Relaxed point defects in KSmTe2 (R-3m)

Each is one defect in a periodic cell, named by the atoms that it adds and removes. Nearby atoms may have rearranged, and its site needn't be the most stable one. Unless it was free, the lattice is the bulk crystal's, which may come from another functional.

K in place of one Te atom (K13Sm12Te23, charge +2, atomic moments summing to 0.4 μB), loosely relaxed in r2SCAN+rVV10:
48
Lattice="-9.0606 2.6156 -8.108 -2.2652 -9.1545 -8.108 -11.3258 1.3078 8.108" pbc="T T T"
Sm -11.324 -3.784 -12.419
Te -6.925 -6.612 -10.39
Te -13.521 -2.716 -10.434
Te -9.193 -2.698 -10.39
K -11.329 -6.428 -9.302
K -18.108 -5.226 -8.149
K -11.359 -1.3 -8.126
K -13.95 -5.043 -7.919
K -8.717 -5.042 -7.91
Te -9.082 -7.842 -5.881
Te -4.531 -7.836 -5.877
Te -11.339 -3.945 -5.892
Te -13.666 -0.042 -5.87
Te -9.053 -0.019 -5.883
Te -20.373 -3.918 -5.825
Te -15.964 -3.884 -5.683
Te -6.673 -3.859 -5.722
Sm -11.422 1.241 -4.311
Sm -6.694 1.239 -4.287
Sm -11.309 -6.527 -4.094
Sm -6.781 -6.544 -4.094
Sm -9.056 -2.61 -4.097
Sm -15.846 -6.534 -4.019
Sm -13.604 -2.621 -4.041
Sm -4.484 -2.588 -3.979
Sm -15.866 1.303 -4.042
Sm -18.182 -2.644 -3.935
Te -9.048 -5.231 -2.359
Te -11.274 -1.212 -2.362
Te -13.466 2.604 -2.363
Te -13.574 -5.224 -2.324
Te -15.853 -1.303 -2.289
Te -2.225 -1.292 -2.276
Te -6.842 -1.217 -2.325
Te -18.106 2.625 -2.324
K -6.844 -3.951 -0.052
K -13.554 0.023 -0.077
K -13.553 -7.824 -0.014
K -15.856 -3.926 -0.037
K -11.305 -3.914 -0.042
K -18.125 0.003 -0.037
K -4.534 -0.029 -0.014
K -9.064 -0.357 0.165
Te -13.585 -2.526 2.25
Te -15.786 1.271 2.262
Te -11.313 1.317 2.257
Te -9.074 -2.713 2.408
Sm -11.311 -1.299 4.083

K in place of one Sm atom (K13Sm11Te24, charge -2), relaxed in r2SCAN+rVV10:
48
Lattice="-9.0606 2.6156 -8.108 -2.2652 -9.1545 -8.108 -11.3258 1.3078 8.108" pbc="T T T"
Sm -11.323 -3.925 -12.166
Te -11.33 -6.544 -10.402
Te -6.825 -6.538 -10.427
Te -13.553 -2.617 -10.418
Te -9.07 -2.647 -10.428
K -18.143 -5.226 -8.157
K -9.091 -5.252 -8.063
K -13.565 -5.239 -8.065
K -4.614 -5.214 -8.086
K -6.818 -1.388 -8.086
K -15.762 -1.254 -8.074
K -11.299 -1.232 -8.137
Te -8.885 -7.934 -5.892
Te -11.309 -3.731 -5.89
Te -4.497 -7.851 -5.795
Te -20.379 -3.92 -5.822
Te -15.866 -3.914 -5.831
Te -6.803 -3.929 -5.785
Te -13.576 0.004 -5.767
Te -9.047 0.03 -5.793
Sm -15.809 -6.526 -4.077
K -11.324 -6.54 -4.058
Sm -13.561 -2.663 -4.057
Sm -18.122 -2.621 -4.057
Sm -4.527 -2.617 -4.058
Sm -11.321 1.309 -4.056
Sm -6.794 1.308 -4.056
Sm -15.88 1.352 -4.058
Sm -6.841 -6.555 -4.038
Sm -9.094 -2.648 -4.038
Te -15.865 -1.316 -2.349
Te -11.324 -1.292 -2.285
Te -6.773 -1.278 -2.308
Te -2.253 -1.305 -2.329
Te -13.576 2.604 -2.284
Te -13.763 -5.147 -2.222
Te -8.876 -5.127 -2.208
Te -18.133 2.42 -2.226
K -13.556 -7.828 -0.051
K -11.327 -3.947 -0.051
K -13.682 -0.056 -0.04
K -9.055 0.022 0.045
K -4.444 -0.022 -0.028
Te -11.507 1.201 2.203
Te -13.608 -2.65 2.299
Te -9.057 -2.634 2.28
Te -15.894 1.306 2.303
Sm -11.29 -1.279 4.031

Sm in place of one Te atom (K12Sm13Te23, charge +1), relaxed in r2SCAN+rVV10:
48
Lattice="-9.0606 2.6156 -8.108 -2.2652 -9.1545 -8.108 -11.3258 1.3078 8.108" pbc="T T T"
Sm -11.178 -3.277 -12.499
Sm -12.05 -5.678 -11.179
Te -13.506 -2.777 -10.455
Te -6.802 -6.577 -10.311
Te -9.03 -2.535 -10.329
K -18.118 -5.256 -8.063
K -9.024 -5.208 -8.059
K -15.936 -1.461 -8.115
K -11.309 -1.351 -8.074
K -8.999 2.55 -8.078
K -13.749 -5.155 -7.814
Te -13.777 -0.176 -5.895
Te -9.063 -7.886 -5.821
Te -4.415 -7.901 -5.778
Te -11.313 -3.951 -5.783
Te -6.745 -3.916 -5.797
Te -15.985 -3.97 -5.679
Te -8.96 -0.032 -5.736
Te -20.572 -4.053 -5.442
Sm -11.479 0.981 -4.312
Sm -6.821 -6.538 -4.144
Sm -11.322 -6.591 -4.042
Sm -13.622 -2.698 -4.012
Sm -9.048 -2.689 -4.021
Sm -4.496 -2.626 -4.007
Sm -6.623 1.079 -3.971
Sm -15.835 1.285 -4.049
Sm -15.815 -6.582 -3.927
Sm -18.134 -2.583 -3.901
Te -13.294 2.662 -2.395
Te -9.035 -5.313 -2.307
Te -11.344 -1.413 -2.317
Te -15.82 -1.294 -2.255
Te -18.029 2.621 -2.269
Te -13.552 -5.283 -2.237
Te -6.787 -1.447 -2.197
Te -2.246 -1.352 -2.224
K -13.518 0.209 -0.152
K -11.294 -3.956 0.035
K -15.806 -3.906 0.022
K -18.069 0 0.023
K -9.116 0.005 -0.046
K -4.518 -0.058 0.05
Te -13.562 -2.158 2.107
Te -9.068 -2.652 2.341
Te -11.318 1.341 2.349
Te -15.808 1.277 2.353
Sm -11.265 -1.286 4.116

Sm in place of one Te atom (K12Sm13Te23, charge +3), loosely relaxed in r2SCAN+rVV10:
48
Lattice="-9.0606 2.6156 -8.108 -2.2652 -9.1545 -8.108 -11.3258 1.3078 8.108" pbc="T T T"
Sm -10.881 -3.057 -12.125
Sm -12.388 -5.921 -11.952
Te -13.459 -2.879 -10.549
Te -6.73 -6.585 -10.247
Te -8.807 -2.384 -10.135
K -15.978 -1.522 -8.195
K -18.022 -5.268 -8.125
K -9.035 2.536 -8.055
K -8.985 -5.155 -8.035
K -11.306 -1.279 -8.035
K -13.688 -5.084 -7.9
Te -4.683 -7.701 -6.188
Te -13.918 -0.28 -5.995
Te -9.117 -7.874 -5.889
Te -11.308 -3.855 -5.773
Te -6.782 -3.795 -5.801
Te -16 -4.006 -5.69
Te -20.677 -4.018 -5.275
Te -9.1 0.289 -5.313
Sm -6.839 -6.5 -4.268
Sm -11.288 -6.516 -4.074
Sm -11.83 0.484 -4.083
Sm -15.894 1.303 -4.13
Sm -13.706 -2.827 -3.99
Sm -9.049 -2.679 -3.966
Sm -4.477 -2.647 -4.042
Sm -6.413 1.103 -3.97
Sm -15.762 -6.585 -3.914
Sm -18.082 -2.623 -3.837
Te -13.247 2.67 -2.515
Te -9.019 -5.319 -2.342
Te -2.229 -1.396 -2.26
Te -15.78 -1.203 -2.276
Te -17.991 2.684 -2.269
Te -13.547 -5.33 -2.213
Te -6.752 -1.408 -2.237
Te -11.386 -1.661 -2.09
K -13.501 0.217 -0.113
K -15.756 -3.708 -0.011
K -4.583 -0.165 0.007
K -9.11 -0.21 0.064
K -17.995 0.18 0.148
K -11.314 -4.224 0.166
Te -13.483 -2.227 2.123
Te -15.701 1.295 2.321
Te -11.281 1.397 2.289
Te -9.113 -2.736 2.38
Sm -11.179 -1.108 4.084

Sm in place of one Te atom (K12Sm13Te23, charge +5), loosely relaxed in r2SCAN+rVV10:
48
Lattice="-9.0606 2.6156 -8.108 -2.2652 -9.1545 -8.108 -11.3258 1.3078 8.108" pbc="T T T"
Sm -11.263 -3.209 -12.392
Sm -11.44 -6.54 -11.933
Te -13.518 -2.715 -10.431
Te -6.814 -6.6 -10.322
Te -9.14 -2.61 -10.345
K -18.063 -5.246 -8.108
K -11.36 -1.308 -8.079
K -6.781 -1.294 -8.084
K -8.961 -5.167 -7.964
K -13.749 -5.138 -7.94
Te -13.988 -0.239 -5.997
Te -9.043 -7.867 -5.812
Te -11.333 -3.889 -5.799
Te -6.732 -3.876 -5.753
Te -15.983 -3.95 -5.686
Te -4.364 -7.914 -5.601
Te -9.034 0.2 -5.539
Te -20.552 -4.029 -5.45
Sm -11.971 0.922 -4.403
Sm -6.174 0.997 -4.213
Sm -11.312 -6.531 -4.089
Sm -6.876 -6.493 -4.056
Sm -13.665 -2.743 -4.009
Sm -9.064 -2.709 -4.033
Sm -15.995 1.309 -4.022
Sm -15.71 -6.552 -3.94
Sm -4.514 -2.613 -3.931
Sm -18.063 -2.579 -3.838
Te -11.293 -1.223 -2.397
Te -13.469 2.615 -2.417
Te -9.095 -5.261 -2.306
Te -6.824 -1.255 -2.286
Te -13.522 -5.237 -2.221
Te -15.809 -1.274 -2.227
Te -2.256 -1.309 -2.21
Te -18.079 2.67 -2.226
K -13.423 0.125 -0.191
K -6.987 -4.058 -0.082
K -13.557 -7.84 -0.022
K -15.83 -3.896 0.02
K -11.3 -3.871 -0.01
K -4.541 -0.036 0.035
K -9.066 -0.184 0.153
Te -13.543 -2.23 2.151
Te -15.539 1.168 2.184
Te -11.293 1.331 2.315
Te -9.143 -2.711 2.414
Sm -11.257 -1.17 4.162

Sm in place of one Te atom (K12Sm13Te23, charge -1), loosely relaxed in r2SCAN+rVV10:
48
Lattice="-9.0606 2.6156 -8.108 -2.2652 -9.1545 -8.108 -11.3258 1.3078 8.108" pbc="T T T"
Sm -11.295 -3.442 -12.228
Sm -11.477 -6.395 -11.555
Te -6.697 -6.553 -10.353
Te -13.619 -2.597 -10.34
Te -9.008 -2.5 -10.32
K -4.488 -5.258 -8.061
K -18.196 -5.194 -8.057
K -9.026 -5.211 -8.127
K -11.304 -1.255 -8.057
K -9.074 2.602 -8.081
K -13.649 -5.189 -8.049
K -6.793 -1.243 -8.045
Te -13.817 -0.118 -5.96
Te -9.047 -7.844 -5.823
Te -15.914 -3.953 -5.782
Te -11.305 -3.901 -5.828
Te -6.771 -3.916 -5.824
Te -4.434 -7.9 -5.638
Te -20.508 -4.002 -5.595
Te -9.077 0.174 -5.527
Sm -11.313 -6.521 -4.087
Sm -4.455 -2.674 -4.063
Sm -13.634 -2.643 -4.051
Sm -11.769 1.025 -4.079
Sm -6.394 1.101 -4.108
Sm -15.922 1.294 -4.065
Sm -15.748 -6.539 -4.036
Sm -6.776 -6.524 -4.047
Sm -18.158 -2.622 -3.976
Sm -9.033 -2.627 -4.043
Te -9.071 -5.253 -2.323
Te -13.564 -5.249 -2.265
Te -11.337 -1.472 -2.275
Te -6.746 -1.371 -2.259
Te -15.87 -1.302 -2.274
Te -2.252 -1.303 -2.289
Te -18.124 2.658 -2.275
Te -13.682 2.665 -2.267
K -13.492 0.066 -0.128
K -11.308 -4.041 0.048
K -6.915 -4.002 -0.048
K -9.04 -0.064 -0.031
K -4.483 0.003 0.044
Te -13.52 -2.409 2.129
Te -15.664 1.212 2.23
Te -9.102 -2.651 2.316
Te -11.256 1.334 2.264
Sm -11.304 -1.273 4.061

Sm in place of one Te atom (K12Sm13Te23, charge -3), loosely relaxed in r2SCAN+rVV10:
48
Lattice="-9.0606 2.6156 -8.108 -2.2652 -9.1545 -8.108 -11.3258 1.3078 8.108" pbc="T T T"
Sm -11.346 -4.087 -12.253
Te -6.84 -6.557 -10.401
Te -13.576 -2.653 -10.396
Te -9.096 -2.639 -10.398
Sm -11.364 -6.545 -10.315
K -18.091 -5.248 -8.144
K -11.356 -1.34 -8.134
K -13.714 -5.164 -7.991
K -8.944 -5.158 -8.012
Te -4.598 -7.792 -5.985
Te -20.316 -3.888 -5.957
Te -9.045 -0.087 -5.976
Te -9.058 -7.838 -5.8
Te -15.874 -3.902 -5.758
Te -11.318 -3.923 -5.797
Te -6.76 -3.902 -5.782
Te -13.549 0.021 -5.826
Sm -6.718 -6.565 -4.059
Sm -9.044 -2.538 -4.056
Sm -15.77 1.322 -4.052
Sm -11.127 1.425 -4.137
Sm -6.936 1.367 -4.147
Sm -15.929 -6.532 -4.041
Sm -11.336 -6.549 -4.04
Sm -18.216 -2.665 -4.038
Sm -13.534 -2.55 -4.047
Sm -4.518 -2.609 -4.036
Te -13.602 -5.227 -2.322
Te -9.043 -5.221 -2.338
Te -15.852 -1.302 -2.328
Te -11.305 -1.264 -2.297
Te -6.816 -1.281 -2.287
Te -2.266 -1.308 -2.287
Te -18.116 2.6 -2.326
Te -13.54 2.616 -2.3
K -13.582 -7.844 -0.015
K -15.859 -3.885 -0.04
K -11.327 -3.891 -0.033
K -6.79 -3.922 -0.016
K -18.09 -0.017 -0.039
K -13.571 0.012 -0.001
K -4.576 -0.009 -0.025
K -9.066 -0.136 0.107
Te -13.612 -2.642 2.287
Te -9.052 -2.641 2.344
Te -15.883 1.302 2.286
Te -11.329 1.31 2.325
Sm -11.361 -1.375 4.059

Sm in place of one Te atom (K12Sm13Te23, charge +2, atomic moments summing to 0.8 μB), relaxed in r2SCAN+rVV10:
48
Lattice="-9.0606 2.6156 -8.108 -2.2652 -9.1545 -8.108 -11.3258 1.3078 8.108" pbc="T T T"
Te -13.384 -5.353 -13.702
Sm -11.066 -3.5 -12.543
Sm -12.537 -5.817 -10.681
Te -13.45 -2.776 -10.446
Te -9.082 -2.588 -10.395
Te -6.805 -6.542 -10.334
K -18.068 -5.276 -8.108
K -4.492 -5.269 -8.079
K -9.016 -5.206 -8.059
K -11.293 -1.344 -8.1
K -13.836 -5.034 -7.683
Te -13.828 -0.197 -5.955
Te -9.012 -7.872 -5.807
Te -11.304 -3.922 -5.771
Te -6.727 -3.926 -5.792
Te -8.959 -0.019 -5.758
Te -20.326 -3.992 -5.741
Te -15.966 -3.916 -5.663
Sm -11.538 0.86 -4.405
Sm -11.289 -6.554 -4.058
Sm -6.789 -6.524 -4.108
Sm -15.858 1.278 -4.059
Sm -15.85 -6.561 -3.956
Sm -13.629 -2.716 -3.965
Sm -9.015 -2.664 -4.03
Sm -4.5 -2.601 -4.025
Sm -6.673 1.243 -4.021
Sm -18.124 -2.581 -3.943
Te -13.365 2.611 -2.373
Te -9.019 -5.296 -2.319
Te -15.82 -1.287 -2.253
Te -11.299 -1.34 -2.298
Te -6.774 -1.331 -2.263
Te -2.238 -1.343 -2.261
Te -18.058 2.613 -2.287
Te -13.547 -5.29 -2.249
K -6.881 -4.028 -0.074
K -13.567 0.155 -0.064
K -11.249 -3.943 -0.017
K -9.034 -0.06 0.036
K -18.083 -0.01 0.02
K -4.474 -0.021 0.041
K -20.316 3.869 0.027
Te -13.57 -2.307 2.137
Te -9.061 -2.628 2.343
Te -11.318 1.345 2.307
Te -15.833 1.298 2.359
Sm -11.252 -1.218 4.075

Sm in place of one Te atom (K12Sm13Te23, charge +4, atomic moments summing to 0.6 μB), loosely relaxed in r2SCAN+rVV10:
48
Lattice="-9.0606 2.6156 -8.108 -2.2652 -9.1545 -8.108 -11.3258 1.3078 8.108" pbc="T T T"
Sm -10.905 -3.054 -12.225
Sm -12.368 -5.958 -11.915
Te -13.421 -2.914 -10.553
Te -6.744 -6.57 -10.23
Te -8.873 -2.386 -10.188
K -15.992 -1.526 -8.19
K -18.036 -5.27 -8.107
K -9.003 2.512 -8.065
K -8.998 -5.141 -8.034
K -11.309 -1.286 -8.041
K -13.694 -5.073 -7.884
Te -4.605 -7.671 -6.163
Te -13.917 -0.313 -5.999
Te -9.087 -7.877 -5.892
Te -11.305 -3.853 -5.765
Te -6.77 -3.794 -5.796
Te -16.024 -4.001 -5.682
Te -20.671 -4.047 -5.28
Te -9.117 0.315 -5.283
Sm -6.847 -6.483 -4.276
Sm -11.285 -6.517 -4.088
Sm -11.873 0.452 -4.093
Sm -15.921 1.292 -4.147
Sm -13.72 -2.874 -3.983
Sm -9.048 -2.684 -3.955
Sm -4.476 -2.629 -4.021
Sm -15.774 -6.584 -3.905
Sm -6.403 1.091 -3.929
Sm -18.079 -2.608 -3.824
Te -13.192 2.673 -2.523
Te -9.006 -5.33 -2.348
Te -2.231 -1.383 -2.251
Te -15.778 -1.195 -2.289
Te -17.969 2.682 -2.277
Te -13.542 -5.348 -2.203
Te -6.751 -1.417 -2.218
Te -11.404 -1.66 -2.097
K -13.517 0.254 -0.121
K -15.749 -3.687 -0.03
K -4.553 -0.157 0.025
K -9.113 -0.199 0.064
K -18.021 0.163 0.123
K -11.298 -4.226 0.152
Te -13.475 -2.182 2.107
Te -15.722 1.286 2.334
Te -11.295 1.4 2.287
Te -9.121 -2.729 2.383
Sm -11.17 -1.073 4.099

Sm in place of one Te atom (K12Sm13Te23, charge -2, atomic moments summing to 2.5 μB), loosely relaxed in r2SCAN+rVV10:
48
Lattice="-9.0606 2.6156 -8.108 -2.2652 -9.1545 -8.108 -11.3258 1.3078 8.108" pbc="T T T"
Sm -11.35 -4.057 -12.352
Te -6.934 -6.562 -10.394
Te -13.562 -2.686 -10.428
Te -9.13 -2.698 -10.389
Sm -11.129 -6.496 -10.093
K -18.076 -5.256 -8.159
K -11.387 -1.353 -8.136
K -13.741 -5.185 -7.977
K -8.861 -5.095 -7.887
Te -4.626 -7.8 -5.987
Te -20.298 -3.865 -5.987
Te -9.077 -0.107 -5.994
Te -9.077 -7.841 -5.805
Te -11.335 -3.931 -5.796
Te -6.726 -3.877 -5.754
Te -13.59 0.003 -5.831
Te -15.895 -3.907 -5.75
Sm -6.898 1.34 -4.298
Sm -6.755 -6.555 -4.072
Sm -13.56 -2.556 -4.057
Sm -9.054 -2.565 -4.068
Sm -15.789 1.311 -4.058
Sm -11.13 1.424 -4.144
Sm -11.351 -6.553 -4.036
Sm -15.943 -6.528 -4.023
Sm -18.197 -2.657 -4.024
Sm -4.507 -2.598 -4.023
Te -13.612 -5.218 -2.317
Te -9.051 -5.223 -2.343
Te -15.849 -1.301 -2.312
Te -11.296 -1.266 -2.327
Te -2.273 -1.31 -2.265
Te -6.841 -1.222 -2.318
Te -18.117 2.594 -2.319
Te -13.531 2.622 -2.328
K -13.584 -7.839 -0.031
K -15.867 -3.883 -0.045
K -11.336 -3.868 -0.048
K -6.802 -3.928 -0.031
K -18.09 -0.018 -0.045
K -13.525 0.029 -0.031
K -4.593 -0.024 -0.02
K -9.106 -0.178 0.146
Te -13.595 -2.568 2.27
Te -15.794 1.274 2.252
Te -9.066 -2.659 2.363
Te -11.344 1.305 2.367
Sm -11.366 -1.384 4.078

Sm in place of one K atom (K11Sm13Te24, charge +2), relaxed in r2SCAN+rVV10:
48
Lattice="-9.0606 2.6156 -8.108 -2.2652 -9.1545 -8.108 -11.3258 1.3078 8.108" pbc="T T T"
Sm -11.322 -3.914 -12.222
Te -11.324 -6.54 -10.507
Te -13.59 -2.667 -10.472
Te -9.075 -2.678 -10.451
Te -6.856 -6.521 -10.45
K -13.568 -5.273 -8.109
K -9.098 -5.251 -8.101
K -17.992 -5.233 -8.113
K -4.573 -5.16 -8.11
K -11.393 -1.418 -8.104
K -6.754 -1.382 -8.111
Te -4.439 -7.906 -6.035
Te -20.474 -3.977 -6.034
Te -9.062 0.105 -6.031
Te -15.816 -3.946 -5.751
Te -6.771 -3.909 -5.802
Te -13.634 -0.022 -5.769
Te -9.111 -7.866 -5.746
Te -11.369 -3.958 -5.743
Sm -6.813 -6.531 -4.097
Sm -18.109 -2.609 -4.086
Sm -9.062 -2.639 -4.096
Sm -11.32 1.309 -4.118
Sm -6.784 1.304 -4.113
Sm -15.869 -6.537 -3.998
Sm -11.333 -6.544 -3.993
Sm -13.591 -2.595 -4.016
Sm -4.544 -2.625 -4.025
Sm -15.841 1.298 -4.013
Te -11.284 -1.278 -2.369
Te -6.837 -1.288 -2.362
Te -13.541 2.633 -2.364
Te -9.02 -5.21 -2.342
Te -15.88 -1.325 -2.31
Te -13.591 -5.34 -2.08
Te -2.178 -1.255 -2.077
Te -18.215 2.672 -2.076
K -6.796 -3.925 -0.002
K -11.261 -3.815 -0.007
K -13.556 0.017 -0.01
K -9.084 0.039 -0.002
K -4.661 -0.002 0.001
Sm -0.001 -0.001 -0.001
Te -13.577 -2.556 2.34
Te -15.797 1.289 2.339
Te -9.062 -2.568 2.361
Te -11.33 1.305 2.395
Sm -11.331 -1.32 4.112

Te in place of one Sm atom (K23Sm22Te47, charge +1), relaxed in r2SCAN+rVV10:
92
Lattice="13.5909 -2.6156 8.108 11.3258 11.7701 0 0 2.6156 16.216" pbc="T T T"
Te 2.265 1.306 2.304
Te 9.065 5.227 2.301
Te 11.327 9.157 2.294
Sm 6.789 -1.298 4.05
Sm 4.529 2.616 4.056
Sm 9.052 2.62 4.05
Sm 6.796 6.54 4.055
Sm 11.325 6.548 4.052
Sm 13.582 10.464 4.058
Te 4.53 -0.003 5.809
Te 9.063 -0.01 5.816
Te 6.801 3.923 5.8
Te 11.32 3.928 5.797
Te 9.062 7.848 5.805
Te 13.597 7.845 5.808
Te 18.127 7.854 5.818
Te 11.323 11.769 5.815
K 13.593 -2.598 8.123
K 2.273 1.311 8.096
K 6.793 1.316 8.106
K 11.332 1.319 8.112
K 15.857 1.312 8.116
K 4.535 5.23 8.1
K 9.062 5.228 8.106
K 13.589 5.219 8.105
K 18.119 5.224 8.111
K 11.323 9.14 8.093
K 20.4 9.147 8.11
K 15.839 9.164 8.111
Te 11.32 -1.306 10.409
Te 4.531 2.62 10.416
Te 9.057 2.614 10.416
Te 13.596 2.614 10.421
Te 18.118 2.618 10.419
Te 11.327 6.541 10.416
Te 15.853 6.549 10.402
Te 20.386 6.543 10.41
Te 6.797 6.553 10.404
Te 18.114 10.457 10.4
Te 9.14 10.513 10.479
Te 13.507 10.504 10.476
Sm 9.066 -0.004 12.161
Sm 13.592 -0.009 12.163
Sm 6.8 3.918 12.156
Sm 11.331 3.915 12.157
Sm 15.865 3.92 12.168
Sm 2.281 3.959 12.164
Sm 9.044 7.812 12.163
Sm 13.617 7.801 12.167
Sm 18.126 7.838 12.167
Sm 22.661 7.845 12.16
Te 11.324 11.771 12.163
Sm 15.898 11.765 12.158
Te 6.78 1.315 13.924
Te 11.321 1.308 13.913
Te 15.85 1.311 13.918
Te 4.531 5.216 13.92
Te 9.069 5.239 13.922
Te 13.583 5.232 13.929
Te 18.127 5.232 13.917
Te 6.79 9.149 13.909
Te 11.328 9.248 13.851
Te 15.856 9.157 13.91
Te 20.387 9.154 13.908
Te 13.51 13.032 13.851
K 4.512 2.606 16.225
K 9.054 2.615 16.219
K 13.584 2.594 16.217
K 6.792 6.539 16.223
K 15.863 6.534 16.211
K 20.406 6.55 16.208
K 11.331 6.561 16.217
K 9.05 10.458 16.228
K 13.6 10.459 16.232
K 18.122 10.458 16.216
K 22.638 10.467 16.202
Te 6.789 3.923 18.519
Te 11.332 3.919 18.505
Te 15.846 3.915 18.512
Te 13.598 7.847 18.518
Te 18.135 7.836 18.511
Te 15.856 11.771 18.524
Te 20.387 11.768 18.524
Te 13.59 -0.095 18.582
Sm 11.3 1.351 20.268
Sm 13.583 5.241 20.275
Sm 18.115 5.233 20.276
Sm 15.85 9.159 20.272
Sm 20.341 9.16 20.278
Te 13.588 2.619 22.017
Te 15.857 6.539 22.015
Te 22.732 10.418 21.961
